Relaxed point defects in Sc2Si2O7 (Fd-3m)

Each is one defect in a periodic cell, named by the atoms that it adds and removes. Nearby atoms may have rearranged, and its site needn't be the most stable one. Unless it was free, the lattice is the bulk crystal's, which may come from another functional.

Co in place of one Si atom (CoO56Sc16Si15, charge +3, atomic moments summing to 3.7 μB), relaxed in r2SCAN:
88
Lattice="0 9.2863 0 -9.2863 0 0 0 0 9.2863" pbc="T T T"
Si -4.643 0 -0.001
Si -2.314 2.313 -0.001
Si 0 4.643 -0.001
Si -6.974 6.973 -0.001
Sc -2.297 6.991 0.04
O -1.162 3.481 0.679
O -5.805 8.125 0.68
O -8.128 1.158 1.159
O -5.341 1.157 1.159
O -1.633 1.163 1.163
O -3.488 2.993 1.151
O -8.13 3.945 1.159
O -6.294 5.799 1.151
O -3.482 5.806 1.155
O -0.683 5.803 1.158
O -8.123 7.654 1.163
O -3.483 8.604 1.158
O -1.164 8.123 1.636
O -5.795 3.491 1.652
Si -2.318 0.002 2.316
Si -4.661 2.3 2.303
Sc -0.03 2.306 2.295
Si -6.987 4.626 2.303
Sc -2.283 4.662 2.301
Si -9.284 6.968 2.317
Sc -4.624 7.006 2.301
Sc -6.981 9.256 2.296
O -3.487 1.157 2.999
O -8.13 5.799 2.999
O -3.911 3.452 3.45
O -5.834 5.374 3.449
O -1.162 0.68 3.485
O -5.798 1.654 3.493
O -7.633 3.489 3.493
O -1.155 3.48 3.478
O -1.159 6.284 3.483
O -8.607 8.124 3.485
O -5.807 8.132 3.479
O -3.003 8.128 3.482
O -3.455 5.831 3.909
O -8.127 1.16 3.954
Sc -4.643 0 4.642
Si 0 0 4.643
Si -6.983 2.304 4.631
Sc -2.278 2.277 4.641
Co -4.643 4.644 4.643
Sc -0.001 4.643 4.642
Sc -7.009 7.012 4.645
Si -2.305 6.982 4.654
O -1.161 8.127 5.33
O -5.832 3.455 5.374
O -6.283 1.159 5.802
O -3.48 1.155 5.805
O -0.681 1.163 5.8
O -8.128 3.004 5.802
O -3.453 3.911 5.835
O -8.132 5.807 5.806
O -5.377 5.835 5.835
O -1.653 5.798 5.792
O -3.49 7.633 5.791
O -8.124 8.605 5.8
O -1.157 3.488 6.286
O -5.8 8.129 6.286
Sc -2.305 0.031 6.988
Sc -4.662 2.281 6.984
Si -0.002 2.318 6.968
Sc -7.005 4.622 6.983
Si -2.301 4.661 6.982
Sc -9.257 6.98 6.99
Si -4.626 6.986 6.982
Si -6.969 9.285 6.968
O -8.123 1.164 7.65
O -3.492 5.795 7.633
O -5.803 0.682 8.127
O -1.164 1.634 8.121
O -8.605 3.484 8.127
O -5.805 3.481 8.13
O -2.993 3.488 8.133
O -1.157 5.34 8.125
O -5.799 6.294 8.134
O -7.653 8.123 8.122
O -3.946 8.129 8.125
O -1.159 8.128 8.126
O -3.481 1.162 8.604
O -8.125 5.806 8.604
Sc -6.99 2.297 9.247
Sc 0.001 0.001 9.285
Sc -4.644 4.644 9.285

Co in place of one Si atom (CoO56Sc16Si15, charge -2, atomic moments summing to 3 μB), loosely relaxed in r2SCAN:
88
Lattice="0 9.2863 0 -9.2863 0 0 0 0 9.2863" pbc="T T T"
Si 0 4.643 -0.001
Si -6.967 6.967 -0.001
Sc -2.323 6.963 0.011
O -1.144 3.468 0.69
O -5.818 8.143 0.691
O -3.5 2.978 1.108
O -6.309 5.786 1.108
O -3.486 5.801 1.136
O -0.691 5.82 1.141
O -3.467 8.596 1.141
O -8.127 1.161 1.156
O -5.339 1.164 1.162
O -1.627 1.159 1.16
O -8.123 3.947 1.162
O -8.128 7.66 1.16
O -1.162 8.125 1.628
O -5.78 3.507 1.668
Si -4.617 2.312 2.311
Sc -0.006 2.325 2.321
Si -6.975 4.67 2.312
Si -0.002 6.964 2.32
Sc -6.962 9.282 2.321
Si -2.323 9.284 2.32
Sc -2.38 4.634 2.373
Sc -4.652 6.907 2.372
O -3.503 1.104 2.977
O -8.182 5.784 2.977
O -3.787 3.379 3.385
O -5.907 5.499 3.385
O -1.146 0.688 3.468
O -5.783 1.666 3.502
O -7.62 3.504 3.502
O -1.133 3.484 3.484
O -1.116 6.306 3.497
O -8.599 8.141 3.469
O -5.803 8.154 3.484
O -2.981 8.171 3.498
O -3.393 5.894 3.797
O -8.123 1.164 3.947
Sc -4.643 0.001 4.642
Si 0 0 4.642
Sc -2.369 2.371 4.644
Co -4.643 4.643 4.642
Sc 0 4.644 4.641
Sc -6.917 6.917 4.643
Si -2.315 6.972 4.618
Si -6.972 2.315 4.667
O -1.165 8.123 5.338
O -5.894 3.392 5.487
O -6.306 1.115 5.787
O -3.484 1.132 5.8
O -0.689 1.146 5.816
O -8.171 2.981 5.787
O -8.154 5.802 5.801
O -1.667 5.782 5.782
O -3.504 7.621 5.783
O -8.141 8.598 5.816
O -3.38 3.788 5.9
O -5.5 5.907 5.9
O -1.105 3.502 6.308
O -5.785 8.182 6.308
Sc -4.635 2.378 6.913
Sc -6.908 4.65 6.911
Si -6.964 0.002 6.965
Sc -2.325 0.002 6.962
Si -9.285 2.323 6.965
Si -2.312 4.617 6.973
Sc -9.282 6.96 6.965
Si -4.67 6.974 6.973
O -3.507 5.78 7.617
O -8.125 1.161 7.657
O -5.819 0.691 8.143
O -1.159 1.627 8.125
O -8.596 3.467 8.143
O -5.8 3.486 8.149
O -1.164 5.339 8.122
O -7.66 8.127 8.125
O -3.948 8.123 8.122
O -1.161 8.126 8.128
O -2.978 3.5 8.177
O -5.786 6.309 8.177
O -3.469 1.144 8.594
O -8.143 5.819 8.594
Si -4.643 0 9.285
Sc 0 0.001 9.284
Sc -6.963 2.325 9.275
Si -2.32 2.32 9.285
Sc -4.643 4.644 9.285

Co in place of one Si atom (CoO56Sc16Si15, atomic moments summing to 1 μB), loosely relaxed in r2SCAN:
88
Lattice="0 9.2863 0 -9.2863 0 0 0 0 9.2863" pbc="T T T"
Si -4.643 0 -0.001
Si 0 4.643 -0.001
Si -6.969 6.968 0
Sc -2.317 6.971 0.013
O -1.159 3.479 0.684
O -5.808 8.129 0.685
O -3.486 2.998 1.146
O -6.288 5.801 1.149
O -8.126 1.16 1.156
O -5.338 1.158 1.156
O -1.631 1.159 1.16
O -8.127 3.948 1.156
O -3.483 5.803 1.154
O -0.686 5.806 1.156
O -8.128 7.655 1.161
O -3.48 8.6 1.157
O -5.797 3.49 1.647
O -1.163 8.124 1.633
Si -4.647 2.308 2.306
Sc -0.01 2.315 2.316
Si -6.979 4.64 2.308
Sc -2.328 4.628 2.316
Sc -4.657 6.96 2.317
Si -0.003 6.963 2.321
Sc -6.972 9.276 2.315
Si -2.322 9.283 2.32
O -3.488 1.144 2.998
O -8.142 5.798 2.998
O -3.89 3.439 3.444
O -5.847 5.396 3.449
O -1.16 0.682 3.48
O -5.798 1.649 3.486
O -7.638 3.487 3.484
O -1.151 3.481 3.479
O -1.157 6.284 3.487
O -8.606 8.127 3.48
O -5.806 8.135 3.48
O -3.004 8.129 3.486
O -8.128 1.158 3.946
O -3.455 5.83 3.903
Sc -4.644 0.001 4.641
Si 0 0 4.643
Si -6.978 2.31 4.635
Sc -2.323 2.325 4.639
Co -4.643 4.644 4.643
Sc 0 4.644 4.64
Sc -6.962 6.966 4.647
Si -2.31 6.976 4.65
O -1.16 8.129 5.338
O -5.832 3.456 5.381
O -6.282 1.158 5.799
O -3.48 1.152 5.804
O -0.682 1.159 5.805
O -8.13 3.004 5.798
O -3.44 3.89 5.836
O -8.136 5.806 5.805
O -5.398 5.848 5.841
O -1.648 5.8 5.8
O -3.489 7.639 5.799
O -8.126 8.603 5.805
O -1.145 3.489 6.287
O -5.799 8.142 6.288
Si -6.965 0.004 6.964
Sc -2.314 0.008 6.969
Si -9.283 2.323 6.963
Sc -4.631 2.326 6.97
Si -2.309 4.647 6.976
Sc -6.958 4.656 6.967
Sc -9.278 6.97 6.971
Si -4.64 6.978 6.978
O -3.49 5.796 7.639
O -8.124 1.163 7.653
O -5.806 0.686 8.128
O -1.159 1.633 8.124
O -8.602 3.481 8.128
O -5.804 3.483 8.131
O -2.998 3.486 8.136
O -1.159 5.338 8.129
O -5.8 6.289 8.139
O -7.655 8.128 8.124
O -3.949 8.128 8.129
O -1.161 8.126 8.128
O -3.479 1.158 8.599
O -8.128 5.807 8.599
Sc -0.001 0 9.284
Sc -6.97 2.318 9.273
Si -2.319 2.318 9.285
Sc -4.644 4.644 9.285

Co in place of one Si atom (CoO56Sc16Si15, charge +2, atomic moments summing to 0.9 μB), loosely relaxed in r2SCAN:
88
Lattice="0 9.2863 0 -9.2863 0 0 0 0 9.2863" pbc="T T T"
Sc -9.284 0.002 0.001
Si 0 4.643 -0.001
Si -6.97 6.973 -0.001
Sc -2.312 6.98 0.027
O -1.165 3.485 0.681
O -5.801 8.122 0.683
O -3.486 3 1.149
O -8.127 1.161 1.156
O -5.34 1.158 1.155
O -1.636 1.161 1.16
O -8.129 3.947 1.155
O -6.287 5.801 1.154
O -3.484 5.805 1.156
O -0.686 5.8 1.165
O -8.125 7.65 1.161
O -3.485 8.604 1.164
O -5.8 3.487 1.644
O -1.162 8.125 1.633
Si -4.656 2.305 2.301
Sc -0.017 2.307 2.304
Si -6.982 4.626 2.299
Sc -2.308 4.624 2.282
Sc -4.655 6.992 2.281
Si -0.002 6.971 2.314
Sc -6.975 9.274 2.304
Si -2.317 9.285 2.314
O -3.489 1.15 2.997
O -8.131 5.797 2.998
O -3.908 3.449 3.448
O -5.832 5.368 3.442
O -1.166 0.681 3.484
O -5.802 1.647 3.483
O -7.642 3.484 3.481
O -1.156 3.48 3.479
O -1.155 6.286 3.491
O -8.602 8.119 3.486
O -5.806 8.132 3.478
O -2.999 8.131 3.49
O -8.131 1.158 3.943
O -3.457 5.839 3.927
Sc -4.642 0.001 4.642
Si -0.001 0 4.642
Si -6.982 2.303 4.626
Sc -2.301 2.287 4.634
Co -4.644 4.643 4.642
Sc -0.001 4.646 4.642
Sc -6.989 7 4.652
Si -2.304 6.984 4.659
O -1.157 8.129 5.343
O -5.831 3.448 5.36
O -6.288 1.156 5.795
O -3.481 1.155 5.806
O -0.684 1.167 5.799
O -8.131 3.001 5.794
O -3.454 3.92 5.842
O -8.131 5.806 5.804
O -5.377 5.837 5.837
O -1.646 5.803 5.803
O -3.485 7.639 5.802
O -8.12 8.607 5.8
O -1.155 3.49 6.286
O -5.798 8.136 6.287
Si -6.969 0.002 6.971
Sc -2.313 0.014 6.977
Sc -4.632 2.29 7.003
Si 0.001 2.316 6.971
Sc -6.982 4.659 6.998
Si -2.304 4.66 6.986
Sc -9.267 6.975 6.981
Si -4.631 6.983 6.985
O -3.488 5.799 7.64
O -8.125 1.161 7.65
O -5.802 0.683 8.121
O -1.163 1.635 8.123
O -8.6 3.487 8.12
O -5.803 3.481 8.129
O -3.001 3.486 8.13
O -1.157 5.341 8.129
O -5.8 6.285 8.136
O -7.652 8.125 8.124
O -3.945 8.128 8.13
O -1.159 8.126 8.13
O -3.485 1.164 8.603
O -8.122 5.802 8.604
Si -4.643 0 9.285
Sc -6.977 2.306 9.264
Si -2.316 2.314 9.285
Sc -4.643 4.646 9.285

V in place of one Si atom (O56Sc16Si15V, charge -1, atomic moments summing to 1.9 μB), loosely relaxed in r2SCAN:
88
Lattice="0 9.2863 0 -9.2863 0 0 0 0 9.2863" pbc="T T T"
Si -4.643 0 -0.001
Si -2.318 2.318 0.001
Si 0 4.643 -0.001
Sc -2.325 6.964 0.006
O -1.15 3.475 0.692
O -5.814 8.137 0.689
O -3.494 2.983 1.122
O -6.306 5.792 1.115
O -3.487 5.801 1.147
O -0.695 5.81 1.149
O -3.476 8.594 1.15
O -8.126 1.162 1.158
O -5.339 1.16 1.158
O -1.629 1.158 1.16
O -8.127 3.947 1.158
O -8.13 7.657 1.158
O -1.163 8.126 1.629
O -5.79 3.498 1.657
Si -4.626 2.305 2.303
Sc -0.005 2.324 2.322
Sc -2.348 4.635 2.344
Si -6.983 4.664 2.303
Sc -4.656 6.941 2.34
Si -0.004 6.966 2.317
Sc -6.965 9.281 2.319
Si -2.322 9.284 2.319
O -3.497 1.117 2.983
O -8.174 5.79 2.98
O -3.825 3.385 3.407
O -5.904 5.474 3.395
O -1.151 0.688 3.474
O -5.791 1.656 3.493
O -7.631 3.497 3.493
O -1.144 3.484 3.484
O -1.128 6.301 3.493
O -8.6 8.136 3.472
O -5.804 8.147 3.483
O -2.987 8.16 3.494
O -3.408 5.887 3.836
O -8.127 1.16 3.945
Sc -4.643 0 4.641
Si 0 0 4.643
Sc -2.336 2.339 4.646
V -4.643 4.644 4.642
Sc -0.001 4.645 4.641
Sc -6.951 6.951 4.64
Si -2.305 6.981 4.629
Si -6.982 2.305 4.655
O -1.16 8.127 5.339
O -5.878 3.4 5.448
O -6.299 1.127 5.791
O -3.482 1.139 5.802
O -0.687 1.151 5.812
O -8.159 2.986 5.793
O -8.143 5.802 5.801
O -1.656 5.789 5.791
O -3.497 7.631 5.791
O -8.135 8.598 5.811
O -3.383 3.812 5.89
O -5.462 5.901 5.878
O -1.112 3.496 6.305
O -5.79 8.169 6.302
Sc -4.632 2.344 6.947
Sc -6.939 4.646 6.938
Si -6.965 0.003 6.965
Sc -2.32 0.003 6.964
Si -9.282 2.32 6.967
Si -2.304 4.623 6.982
Sc -9.282 6.961 6.966
Si -4.66 6.982 6.981
O -3.497 5.788 7.627
O -8.124 1.161 7.656
O -5.81 0.693 8.135
O -1.157 1.63 8.127
O -8.592 3.476 8.136
O -5.8 3.486 8.137
O -1.16 5.339 8.126
O -7.657 8.129 8.124
O -3.948 8.126 8.126
O -1.161 8.124 8.127
O -2.981 3.495 8.17
O -5.793 6.304 8.163
O -3.473 1.15 8.596
O -8.137 5.812 8.592
Sc 0 0.001 9.284
Sc -6.961 2.326 9.28
Sc -4.644 4.645 9.283
Si -6.969 6.968 9.283

V in place of one Si atom (O56Sc16Si15V, charge -3, atomic moments summing to 3.5 μB), loosely relaxed in r2SCAN:
88
Lattice="0 9.2863 0 -9.2863 0 0 0 0 9.2863" pbc="T T T"
Sc -6.986 2.339 0.001
Si -0.002 4.641 0.006
Si -6.946 6.951 0.004
Sc -2.322 6.991 0.002
Sc -9.224 9.225 0
O -1.147 3.472 0.695
O -5.802 8.128 0.678
O -3.521 2.962 1.085
O -6.294 5.788 1.122
O -3.471 5.802 1.127
O -3.467 8.6 1.142
O -8.134 1.206 1.179
O -5.34 1.151 1.16
O -1.647 1.172 1.174
O -8.124 3.963 1.16
O -0.686 5.813 1.153
O -8.114 7.634 1.164
O -1.158 8.12 1.632
O -5.796 3.491 1.656
Si -2.319 0 2.316
Si -4.63 2.311 2.294
Sc -0.041 2.316 2.302
Si -6.984 4.659 2.315
Sc -4.677 6.905 2.347
Si 0.001 6.958 2.328
Sc -6.983 9.243 2.273
Sc -2.34 4.699 2.402
O -3.506 1.118 2.976
O -8.169 5.792 2.981
O -3.784 3.403 3.344
O -5.9 5.464 3.391
O -1.152 0.693 3.472
O -5.77 1.684 3.515
O -7.633 3.494 3.492
O -1.136 3.486 3.495
O -1.13 6.301 3.492
O -8.61 8.134 3.47
O -5.804 8.141 3.486
O -2.974 8.188 3.498
O -3.412 5.928 3.804
O -8.127 1.156 3.955
Sc -4.671 0.027 4.607
Sc -2.386 2.353 4.61
Sc -6.925 6.903 4.625
Si -2.317 6.992 4.629
Si -9.285 9.285 4.644
Si -7.001 2.316 4.655
V -4.628 4.613 4.657
Sc -0.033 4.618 4.71
O -1.16 8.126 5.324
O -5.945 3.407 5.499
O -6.305 1.123 5.784
O -3.493 1.125 5.785
O -0.697 1.146 5.817
O -8.2 2.962 5.778
O -8.15 5.792 5.794
O -1.681 5.766 5.769
O -3.49 7.632 5.796
O -8.134 8.604 5.819
O -3.372 3.762 5.919
O -5.477 5.922 5.883
O -1.098 3.514 6.327
O -5.781 8.185 6.309
Sc -4.692 2.347 6.887
Si -6.958 0.002 6.96
Sc -2.306 0.033 6.961
Si -0.002 2.313 6.972
Si -2.302 4.624 6.982
Sc -6.903 4.694 6.959
Sc -9.232 6.989 7.017
Si -4.657 6.99 6.967
O -3.501 5.781 7.618
O -8.118 1.159 7.654
O -5.809 0.692 8.132
O -1.168 1.649 8.116
O -8.592 3.469 8.146
O -1.154 5.345 8.131
O -7.626 8.118 8.126
O -3.959 8.119 8.13
O -1.204 8.143 8.104
O -5.793 3.478 8.162
O -2.961 3.521 8.194
O -5.784 6.298 8.163
O -3.469 1.146 8.587
O -8.122 5.805 8.607
Si -4.636 0.005 9.279
Si -2.315 2.312 9.284
Sc -4.581 4.593 9.277

V in place of one Si atom (O56Sc16Si15V, charge -2, atomic moments summing to 2.7 μB), loosely relaxed in r2SCAN:
88
Lattice="0 9.2863 0 -9.2863 0 0 0 0 9.2863" pbc="T T T"
Si -4.643 0 -0.001
Si -2.321 2.321 -0.001
Si 0 4.644 0
Si -6.966 6.965 -0.001
Sc -2.322 6.965 0.007
O -1.147 3.471 0.688
O -5.816 8.14 0.689
O -3.501 2.978 1.109
O -6.309 5.786 1.109
O -3.485 5.802 1.127
O -0.69 5.818 1.144
O -3.469 8.597 1.144
O -8.127 1.16 1.156
O -5.339 1.162 1.16
O -1.626 1.16 1.159
O -8.125 3.947 1.16
O -8.127 7.66 1.159
O -1.159 8.128 1.628
O -5.787 3.5 1.665
Si -2.321 0 2.319
Si -4.62 2.306 2.306
Sc -0.012 2.32 2.321
Si -6.981 4.666 2.306
Si 0 6.966 2.319
Sc -6.966 9.274 2.32
Sc -2.362 4.645 2.362
Sc -4.641 6.924 2.364
O -3.501 1.109 2.975
O -8.178 5.786 2.975
O -3.793 3.38 3.381
O -5.907 5.493 3.382
O -1.146 0.69 3.47
O -5.786 1.664 3.499
O -7.623 3.5 3.499
O -1.131 3.484 3.484
O -1.109 6.311 3.5
O -8.597 8.14 3.47
O -5.803 8.156 3.484
O -2.976 8.178 3.5
O -3.381 5.906 3.792
O -8.126 1.161 3.946
Sc -4.643 0 4.641
Si 0 0 4.643
Sc -2.362 2.364 4.643
V -4.643 4.643 4.642
Sc -0.001 4.645 4.64
Sc -6.922 6.925 4.644
Si -2.307 6.98 4.621
Si -6.981 2.306 4.664
O -1.161 8.126 5.338
O -5.906 3.381 5.491
O -6.31 1.109 5.785
O -3.483 1.131 5.8
O -0.691 1.146 5.815
O -8.177 2.977 5.785
O -8.156 5.803 5.801
O -1.663 5.786 5.786
O -3.501 7.623 5.786
O -8.14 8.596 5.815
O -3.381 3.792 5.903
O -5.495 5.905 5.904
O -1.109 3.501 6.31
O -5.786 8.177 6.31
Sc -4.647 2.362 6.923
Sc -6.925 4.636 6.921
Si -6.966 0.001 6.965
Sc -2.32 0.01 6.964
Si 0 2.32 6.965
Si -2.306 4.621 6.978
Sc -9.276 6.966 6.967
Si -4.666 6.98 6.978
O -3.5 5.787 7.62
O -8.128 1.159 7.657
O -5.817 0.689 8.14
O -1.16 1.627 8.125
O -8.598 3.469 8.14
O -1.161 5.338 8.125
O -7.659 8.127 8.125
O -3.948 8.125 8.125
O -1.16 8.127 8.129
O -5.802 3.484 8.158
O -2.977 3.501 8.176
O -5.786 6.31 8.176
O -3.471 1.147 8.595
O -8.14 5.816 8.595
Sc -0.001 0.001 9.284
Sc -6.963 2.324 9.28
Sc -4.644 4.645 9.283

V in place of one Si atom (O56Sc16Si15V, charge +2, atomic moments summing to 0.9 μB), loosely relaxed in r2SCAN:
88
Lattice="0 9.2863 0 -9.2863 0 0 0 0 9.2863" pbc="T T T"
Si -2.323 2.322 0.001
Sc -4.628 4.623 0.004
Sc -2.32 6.981 0.012
Sc -9.282 9.283 0.001
O -1.166 3.489 0.686
O -5.804 8.125 0.687
O -6.298 5.805 1.147
O -8.129 1.162 1.162
O -5.34 1.153 1.152
O -1.642 1.166 1.162
O -3.492 3 1.151
O -8.137 3.952 1.152
O -3.486 5.806 1.171
O -0.689 5.806 1.163
O -8.13 7.655 1.161
O -3.488 8.602 1.163
O -5.814 3.48 1.631
O -1.163 8.131 1.64
Si -2.322 0.004 2.321
Si -4.659 2.289 2.29
Sc -0.004 2.316 2.323
Si -7 4.634 2.293
Sc -2.256 4.647 2.256
Sc -4.648 7.026 2.266
Si -0.001 6.971 2.321
Sc -6.981 9.282 2.326
O -3.491 1.148 2.996
O -8.14 5.799 2.995
O -3.961 3.433 3.438
O -5.849 5.34 3.431
O -1.164 0.69 3.486
O -5.811 1.633 3.478
O -7.653 3.476 3.478
O -1.172 3.485 3.482
O -1.149 6.292 3.489
O -8.601 8.126 3.486
O -5.805 8.12 3.485
O -2.993 8.137 3.489
O -8.135 1.153 3.953
O -3.435 5.854 3.965
Sc -4.647 0.016 4.631
Si 0 0.002 4.646
Si -6.992 2.295 4.635
V -4.63 4.648 4.628
Sc -0.024 4.668 4.64
Sc -2.263 2.27 4.651
Sc -7.012 7.022 4.659
Si -2.288 7.001 4.658
O -1.151 8.138 5.338
O -5.854 3.44 5.354
O -6.288 1.149 5.798
O -3.484 1.168 5.803
O -0.688 1.166 5.803
O -8.138 2.994 5.799
O -8.126 5.804 5.805
O -1.63 5.813 5.811
O -3.476 7.657 5.811
O -8.121 8.601 5.803
O -3.436 3.947 5.854
O -5.357 5.852 5.853
O -1.149 3.49 6.291
O -5.799 8.141 6.293
Si -6.968 0.004 6.968
Sc -2.323 0.008 6.975
Sc -4.65 2.276 7.007
Si -0.004 2.322 6.968
Sc -7.009 4.623 6.988
Si -2.293 4.658 6.995
Sc -9.283 6.968 6.978
Si -4.635 6.996 6.991
O -8.13 1.163 7.648
O -3.481 5.814 7.656
O -5.806 0.69 8.125
O -1.166 1.645 8.128
O -8.603 3.486 8.124
O -5.805 3.485 8.123
O -2.998 3.496 8.143
O -1.154 5.341 8.136
O -5.801 6.3 8.142
O -7.654 8.132 8.128
O -3.953 8.137 8.134
O -1.163 8.131 8.129
O -3.487 1.167 8.601
O -8.126 5.808 8.601
Si -4.646 0.005 9.285
Sc -6.976 2.318 9.278
Si -9.285 4.647 9.284
Si -6.974 6.973 9.285

V in place of one Si atom (O112Sc32Si31V, charge +1), relaxed in r2SCAN:
176
Lattice="-9.2863 0 9.2863 0 9.2863 9.2863 -9.2863 9.2863 0" pbc="T T T"
O -1.639 1.159 1.159
O -3.483 3.005 1.163
O -6.281 5.804 1.163
O -8.128 7.647 1.158
Si -4.641 2.323 2.323
Sc -0.016 2.313 2.313
Si -6.964 4.645 2.323
Sc -2.328 4.642 2.326
Si -9.282 6.97 2.325
Sc -4.643 6.959 2.326
Si -11.603 9.291 2.325
Sc -6.973 9.27 2.313
O -3.483 1.163 3.006
O -8.124 5.804 3.005
O -3.959 3.483 3.483
O -1.162 3.481 3.48
O -5.803 5.328 3.483
O -8.599 8.128 3.48
O -5.806 8.125 3.481
O -10.444 9.974 3.481
O -3.483 5.803 3.958
O -8.134 10.439 3.952
Si -6.963 2.323 4.645
Sc -2.327 2.327 4.643
Sc -9.286 4.648 4.648
Si -4.643 4.643 4.643
Sc -0.002 4.64 4.637
Sc -6.96 6.959 4.643
Si -2.323 6.963 4.641
Sc -13.924 9.287 4.646
Si -9.286 9.287 4.643
Sc -4.648 9.284 4.639
Si -6.995 11.577 4.632
Si -11.575 6.997 4.655
O -5.804 3.483 5.327
O -10.439 8.134 5.334
O -6.281 1.163 5.804
O -8.124 3.006 5.804
O -3.484 3.958 5.803
O -10.919 5.809 5.808
O -8.125 5.805 5.805
O -5.328 5.803 5.803
O -1.635 5.805 5.805
O -12.764 7.655 5.809
O -3.481 7.651 5.805
O -8.128 8.599 5.805
O -12.767 10.448 5.805
O -9.974 10.445 5.805
O -6.288 10.432 5.798
O -8.142 12.285 5.798
O -5.804 8.123 6.28
O -10.45 12.769 6.28
Si -9.282 2.325 6.969
Sc -4.644 2.327 6.959
Sc -6.96 4.643 6.959
Si -2.323 4.641 6.963
Si -11.577 4.654 6.996
Si -13.918 6.997 6.997
Sc -9.271 6.973 6.973
Si -4.645 6.963 6.963
Sc -0.012 6.958 6.963
Si -16.247 9.292 6.97
Sc -11.6 9.302 6.973
Si -6.97 9.282 6.961
Sc -2.325 9.275 6.959
Si -9.292 11.603 6.96
Sc -4.643 11.555 7.017
Sc -7.02 13.924 7.014
O -8.128 1.159 7.647
O -12.765 5.808 7.653
O -3.481 5.805 7.652
O -8.125 10.448 7.652
O -8.599 3.481 8.127
O -5.806 3.481 8.124
O -10.439 5.334 8.134
O -5.804 6.28 8.123
O -13.239 8.134 8.134
O -10.446 8.128 8.127
O -7.648 8.127 8.127
O -3.956 8.127 8.127
O -1.163 8.123 8.124
O -15.092 9.974 8.128
O -5.8 9.971 8.122
O -10.445 10.925 8.127
O -12.292 12.769 8.123
O -8.601 12.773 8.121
O -5.803 12.77 8.12
O -10.446 14.617 8.127
O -8.129 5.805 8.599
O -12.767 10.444 8.599
O -3.487 10.451 8.601
O -8.123 15.086 8.601
Si -11.603 2.325 9.291
Sc -6.973 2.313 9.27
Sc -13.926 4.649 9.287
Si -9.287 4.643 9.286
Sc -4.648 4.639 9.284
Si -16.247 6.969 9.29
Sc -11.599 6.973 9.302
Si -6.971 6.961 9.281
Sc -2.326 6.961 9.275
Si -13.93 9.286 9.286
Sc -9.285 9.287 9.287
Si -4.643 9.287 9.285
Sc -0.001 9.285 9.285
Si -11.612 11.602 9.281
Sc -6.96 11.612 9.298
Si -9.286 13.929 9.286
O -10.445 3.481 9.974
O -15.092 8.128 9.974
O -5.8 8.122 9.971
O -10.451 12.773 9.971
O -8.134 3.952 10.438
O -12.767 5.805 10.448
O -9.974 5.805 10.445
O -6.288 5.799 10.431
O -8.125 7.653 10.448
O -12.767 8.598 10.444
O -17.414 10.445 10.445
O -14.62 10.439 10.439
O -10.92 10.448 10.448
O -8.123 10.448 10.449
O -5.331 10.445 10.445
O -12.774 12.285 10.431
O -8.127 13.241 10.445
O -3.487 8.601 10.45
O -12.77 15.088 10.454
O -9.972 15.086 10.45
O -10.445 8.127 10.925
O -15.095 12.764 10.917
O -5.806 12.767 10.921
O -10.449 17.41 10.92
Sc -4.647 7.022 11.548
Sc -11.552 13.925 11.548
Si -6.997 4.631 11.576
Si -9.291 6.961 11.603
Si -11.612 9.281 11.603
Sc -6.961 9.299 11.613
Si -13.941 11.576 11.577
Sc -9.274 11.611 11.613
O -8.141 5.798 12.285
O -12.775 10.431 12.285
O -13.233 12.723 12.723
O -15.135 14.621 12.721
O -10.449 6.28 12.769
O -12.292 8.123 12.769
O -8.602 8.122 12.773
O -5.803 8.118 12.77
O -10.451 9.972 12.772
O -15.094 10.919 12.764
O -5.806 10.92 12.767
O -16.941 12.764 12.764
O -10.453 12.77 12.769
O -7.652 12.767 12.767
O -10.432 15.574 12.775
O -12.285 17.427 12.774
O -8.127 10.445 13.242
O -12.723 15.136 13.239
Sc -7.022 7.025 13.935
Si -9.288 9.287 13.929
Sc -11.557 11.555 13.927
V -13.929 13.935 13.927
O -10.446 8.127 14.617
O -15.137 12.725 14.627
O -8.122 8.601 15.086
O -12.77 10.452 15.089
O -9.972 10.45 15.086
O -12.724 13.232 15.135
O -17.406 15.089 15.089
O -14.624 15.136 15.135
O -10.432 12.775 15.574
O -15.085 17.427 15.574
O -10.449 10.92 17.41
O -12.285 12.775 17.427
O -15.084 15.574 17.427
O -16.939 17.411 17.41
